Relaxed structures from a DFT study of CCHCHCCHCC adsorbed on Mo(110)

They can include metastable forms and reference structures, such as a clean host or a free molecule. Learned potentials proposed many of the starting structures, and made any amorphous part.

A slab (C7H3Mo64), relaxed in rev-vdW-DF2 with the first 32 atoms held:
74
Lattice="10.9074 0 0 -3.6358 10.2836 0 0 0 22.5" pbc="T T F"
Mo 0 0 6
Mo 2.727 0 6
Mo 5.454 0 6
Mo 8.181 0 6
Mo -0.909 2.571 6
Mo 1.818 2.571 6
Mo 4.545 2.571 6
Mo 7.272 2.571 6
Mo -1.818 5.142 6
Mo 0.909 5.142 6
Mo 3.636 5.142 6
Mo 6.363 5.142 6
Mo -2.727 7.713 6
Mo 0 7.713 6
Mo 2.727 7.713 6
Mo 5.454 7.713 6
Mo 0.909 1.285 8.226
Mo 3.636 1.285 8.226
Mo 6.363 1.285 8.226
Mo 9.089 1.285 8.226
Mo 0 3.856 8.226
Mo 2.727 3.856 8.226
Mo 5.454 3.856 8.226
Mo 8.181 3.856 8.226
Mo -0.909 6.427 8.226
Mo 1.818 6.427 8.226
Mo 4.545 6.427 8.226
Mo 7.272 6.427 8.226
Mo -1.818 8.998 8.226
Mo 0.909 8.998 8.226
Mo 3.636 8.998 8.226
Mo 6.363 8.998 8.226
Mo -0.902 2.598 10.438
Mo 4.542 2.567 10.444
Mo -2.705 7.724 10.425
Mo 2.714 7.708 10.437
Mo 0.006 0.007 10.468
Mo 2.734 0.004 10.451
Mo 8.183 0.001 10.467
Mo 1.822 2.571 10.459
Mo 7.275 2.574 10.502
Mo 0.916 5.145 10.462
Mo 3.646 5.127 10.473
Mo 6.381 5.133 10.492
Mo -1.81 5.165 10.454
Mo 0 7.712 10.458
Mo 5.459 7.712 10.489
Mo 1.813 10.271 10.456
Mo 6.247 1.226 12.615
Mo 0.958 1.282 12.596
Mo 3.61 1.273 12.606
Mo 2.713 3.848 12.602
Mo -0.002 3.851 12.588
Mo -0.944 6.39 12.605
Mo 1.818 6.447 12.592
Mo 4.452 6.475 12.599
Mo -1.8 8.968 12.606
Mo 0.875 8.97 12.594
Mo 9.2 1.306 12.676
Mo 8.204 3.801 12.72
Mo 7.275 6.362 12.696
Mo 3.628 9.042 12.667
Mo 6.48 8.959 12.677
Mo 5.402 3.8 12.789
C 5.148 9.857 13.938
C 5.896 5.627 13.967
C 7.746 0.511 14.117
C 6.964 2.982 14.254
C 7.902 1.883 14.584
C 5.407 4.762 14.981
C 5.936 3.459 15.122
H 8.52 2.041 15.481
H 4.563 5.053 15.616
H 5.502 2.781 15.866

A slab (C7H3Mo64), relaxed in rev-vdW-DF2 with the first 32 atoms held:
74
Lattice="10.9074 0 0 -3.6358 10.2836 0 0 0 22.5" pbc="T T F"
Mo 0 0 6
Mo 2.727 0 6
Mo 5.454 0 6
Mo 8.181 0 6
Mo -0.909 2.571 6
Mo 1.818 2.571 6
Mo 4.545 2.571 6
Mo 7.272 2.571 6
Mo -1.818 5.142 6
Mo 0.909 5.142 6
Mo 3.636 5.142 6
Mo 6.363 5.142 6
Mo -2.727 7.713 6
Mo 0 7.713 6
Mo 2.727 7.713 6
Mo 5.454 7.713 6
Mo 0.909 1.285 8.226
Mo 3.636 1.285 8.226
Mo 6.363 1.285 8.226
Mo 9.089 1.285 8.226
Mo 0 3.856 8.226
Mo 2.727 3.856 8.226
Mo 5.454 3.856 8.226
Mo 8.181 3.856 8.226
Mo -0.909 6.427 8.226
Mo 1.818 6.427 8.226
Mo 4.545 6.427 8.226
Mo 7.272 6.427 8.226
Mo -1.818 8.998 8.226
Mo 0.909 8.998 8.226
Mo 3.636 8.998 8.226
Mo 6.363 8.998 8.226
Mo -0.905 2.596 10.444
Mo 3.607 5.124 10.424
Mo -1.803 5.152 10.434
Mo 1.822 10.234 10.435
Mo 2.723 0.003 10.467
Mo 10.898 0.016 10.46
Mo 1.807 2.569 10.455
Mo 4.538 2.563 10.467
Mo 7.284 2.574 10.452
Mo 0.903 5.141 10.458
Mo 6.351 5.146 10.48
Mo -0.004 7.704 10.463
Mo 2.719 7.689 10.451
Mo 5.428 7.728 10.494
Mo 8.17 7.729 10.476
Mo 4.55 10.263 10.513
Mo 0.925 1.316 12.614
Mo 3.58 1.299 12.592
Mo 6.279 1.286 12.57
Mo 0.019 3.867 12.597
Mo 2.715 3.893 12.596
Mo 8.179 3.875 12.631
Mo -0.906 6.416 12.589
Mo 7.347 6.389 12.598
Mo 1.846 6.474 12.623
Mo -1.796 9.005 12.597
Mo 0.973 9.014 12.589
Mo 9.163 1.315 12.668
Mo 5.355 3.898 12.686
Mo 4.507 6.48 12.665
Mo 6.454 9.013 12.785
Mo 3.668 9.089 12.809
C 6.666 2.983 13.949
C 5.815 7.238 13.961
C 7.591 1.979 14.142
C 4.957 10.022 14.424
C 8.466 1.127 14.848
C 6.388 8.01 14.991
C 6.045 9.362 15.125
H 7.205 7.614 15.606
H 9.058 1.499 15.695
H 6.638 9.967 15.822

A slab (C7H3Mo64), relaxed in rev-vdW-DF2 with the first 32 atoms held:
74
Lattice="10.9074 0 0 -3.6358 10.2836 0 0 0 22.5" pbc="T T F"
Mo 0 0 6
Mo 2.727 0 6
Mo 5.454 0 6
Mo 8.181 0 6
Mo -0.909 2.571 6
Mo 1.818 2.571 6
Mo 4.545 2.571 6
Mo 7.272 2.571 6
Mo -1.818 5.142 6
Mo 0.909 5.142 6
Mo 3.636 5.142 6
Mo 6.363 5.142 6
Mo -2.727 7.713 6
Mo 0 7.713 6
Mo 2.727 7.713 6
Mo 5.454 7.713 6
Mo 0.909 1.285 8.226
Mo 3.636 1.285 8.226
Mo 6.363 1.285 8.226
Mo 9.089 1.285 8.226
Mo 0 3.856 8.226
Mo 2.727 3.856 8.226
Mo 5.454 3.856 8.226
Mo 8.181 3.856 8.226
Mo -0.909 6.427 8.226
Mo 1.818 6.427 8.226
Mo 4.545 6.427 8.226
Mo 7.272 6.427 8.226
Mo -1.818 8.998 8.226
Mo 0.909 8.998 8.226
Mo 3.636 8.998 8.226
Mo 6.363 8.998 8.226
Mo 1.867 2.595 10.424
Mo 4.557 2.609 10.422
Mo 9.056 5.1 10.403
Mo -0.018 7.71 10.442
Mo 5.453 7.694 10.449
Mo 5.448 0.045 10.453
Mo 7.264 2.564 10.467
Mo 10 2.559 10.475
Mo 0.895 5.147 10.47
Mo 6.359 5.148 10.465
Mo 3.629 5.167 10.469
Mo 2.708 7.731 10.489
Mo 8.177 7.69 10.462
Mo -3.617 10.256 10.473
Mo -0.885 10.272 10.523
Mo 4.555 10.273 10.481
Mo 0.881 1.356 12.548
Mo 6.322 1.307 12.605
Mo -0.026 3.859 12.588
Mo 2.714 3.852 12.582
Mo 5.427 3.859 12.592
Mo 8.169 3.854 12.6
Mo -0.954 6.317 12.628
Mo 1.8 6.448 12.637
Mo 7.278 6.407 12.603
Mo 4.551 6.454 12.597
Mo 3.682 9.012 12.595
Mo 6.402 8.977 12.641
Mo 3.597 1.316 12.746
Mo 9.009 1.314 12.728
Mo 1.025 9.072 12.731
Mo -1.658 8.902 12.836
C -0.009 7.554 13.916
C 10.359 0.425 13.97
C -2.929 10.18 14.168
C 3.158 0.01 14.399
C 0.784 8.205 14.906
C -1.76 9.821 14.898
C 0.713 9.622 14.966
H 1.544 7.661 15.481
H 1.442 10.194 15.545
H -1.805 9.179 15.787

A slab (C7H3Mo64), relaxed in rev-vdW-DF2 with the first 32 atoms held:
74
Lattice="10.9074 0 0 -3.6358 10.2836 0 0 0 22.5" pbc="T T F"
Mo 0 0 6
Mo 2.727 0 6
Mo 5.454 0 6
Mo 8.181 0 6
Mo -0.909 2.571 6
Mo 1.818 2.571 6
Mo 4.545 2.571 6
Mo 7.272 2.571 6
Mo -1.818 5.142 6
Mo 0.909 5.142 6
Mo 3.636 5.142 6
Mo 6.363 5.142 6
Mo -2.727 7.713 6
Mo 0 7.713 6
Mo 2.727 7.713 6
Mo 5.454 7.713 6
Mo 0.909 1.285 8.226
Mo 3.636 1.285 8.226
Mo 6.363 1.285 8.226
Mo 9.089 1.285 8.226
Mo 0 3.856 8.226
Mo 2.727 3.856 8.226
Mo 5.454 3.856 8.226
Mo 8.181 3.856 8.226
Mo -0.909 6.427 8.226
Mo 1.818 6.427 8.226
Mo 4.545 6.427 8.226
Mo 7.272 6.427 8.226
Mo -1.818 8.998 8.226
Mo 0.909 8.998 8.226
Mo 3.636 8.998 8.226
Mo 6.363 8.998 8.226
Mo 0.902 5.149 10.432
Mo -0.009 7.676 10.41
Mo -0.898 10.227 10.408
Mo 7.233 10.266 10.45
Mo 5.459 -0.001 10.461
Mo 8.148 0.023 10.491
Mo -0.889 2.561 10.502
Mo 1.833 2.561 10.46
Mo 4.569 2.578 10.486
Mo 7.298 2.59 10.474
Mo 9.087 5.141 10.468
Mo 3.646 5.154 10.459
Mo 6.364 5.158 10.461
Mo 2.72 7.722 10.479
Mo 5.436 7.724 10.479
Mo 8.171 7.7 10.458
Mo 1.054 1.148 12.568
Mo 3.685 1.17 12.612
Mo 2.691 3.931 12.623
Mo 8.138 3.906 12.587
Mo -0.886 6.434 12.597
Mo 4.535 6.429 12.598
Mo 7.238 6.393 12.605
Mo 1.823 6.461 12.603
Mo -1.777 8.931 12.57
Mo 6.349 9.015 12.577
Mo 5.34 3.798 12.713
Mo 0.032 3.934 12.667
Mo 0.938 8.97 12.681
Mo 3.679 9.058 12.664
Mo 6.483 1.38 12.779
Mo 9.254 1.418 12.835
C 5.175 0.101 14
C -0.128 2.231 14.024
C 1.203 2.704 14.112
C 3.801 2.721 14.122
C 2.503 2.167 14.562
C 5.145 2.462 14.734
C 5.631 1.099 14.9
H 2.502 1.513 15.447
H 5.555 3.198 15.442
H 6.337 0.89 15.713

A slab (C7H3Mo64), relaxed in rev-vdW-DF2 with the first 32 atoms held:
74
Lattice="10.9074 0 0 -3.6358 10.2836 0 0 0 22.5" pbc="T T F"
Mo 0 0 6
Mo 2.727 0 6
Mo 5.454 0 6
Mo 8.181 0 6
Mo -0.909 2.571 6
Mo 1.818 2.571 6
Mo 4.545 2.571 6
Mo 7.272 2.571 6
Mo -1.818 5.142 6
Mo 0.909 5.142 6
Mo 3.636 5.142 6
Mo 6.363 5.142 6
Mo -2.727 7.713 6
Mo 0 7.713 6
Mo 2.727 7.713 6
Mo 5.454 7.713 6
Mo 0.909 1.285 8.226
Mo 3.636 1.285 8.226
Mo 6.363 1.285 8.226
Mo 9.089 1.285 8.226
Mo 0 3.856 8.226
Mo 2.727 3.856 8.226
Mo 5.454 3.856 8.226
Mo 8.181 3.856 8.226
Mo -0.909 6.427 8.226
Mo 1.818 6.427 8.226
Mo 4.545 6.427 8.226
Mo 7.272 6.427 8.226
Mo -1.818 8.998 8.226
Mo 0.909 8.998 8.226
Mo 3.636 8.998 8.226
Mo 6.363 8.998 8.226
Mo -0.009 7.676 10.416
Mo -0.901 10.224 10.404
Mo 8.143 0.026 10.496
Mo -0.901 2.564 10.493
Mo 1.835 2.554 10.456
Mo 4.565 2.579 10.483
Mo 7.301 2.596 10.459
Mo -1.821 5.149 10.457
Mo 0.92 5.136 10.458
Mo 3.649 5.151 10.455
Mo 6.356 5.159 10.46
Mo 2.721 7.715 10.492
Mo 5.433 7.725 10.486
Mo 8.165 7.7 10.454
Mo 1.828 10.275 10.452
Mo 7.229 10.268 10.45
Mo 3.698 1.149 12.606
Mo 1.05 1.153 12.561
Mo -0.056 3.946 12.649
Mo 8.154 3.925 12.593
Mo 1.832 6.423 12.601
Mo 4.516 6.42 12.61
Mo 7.245 6.418 12.602
Mo -0.901 6.457 12.599
Mo -1.78 8.958 12.579
Mo 6.351 9.004 12.582
Mo 2.669 3.778 12.689
Mo 5.405 3.857 12.666
Mo 0.938 8.964 12.686
Mo 3.656 9.075 12.667
Mo 6.452 1.43 12.763
Mo 9.257 1.436 12.83
C 5.295 0.056 13.993
C -0.117 2.256 14.017
C 1.228 2.679 14.115
C 3.658 2.398 14.297
C 5.064 2.392 14.779
C 2.465 2.965 14.844
C 5.711 1.089 14.886
H 5.427 3.168 15.475
H 6.484 0.94 15.648
H 2.458 3.61 15.734
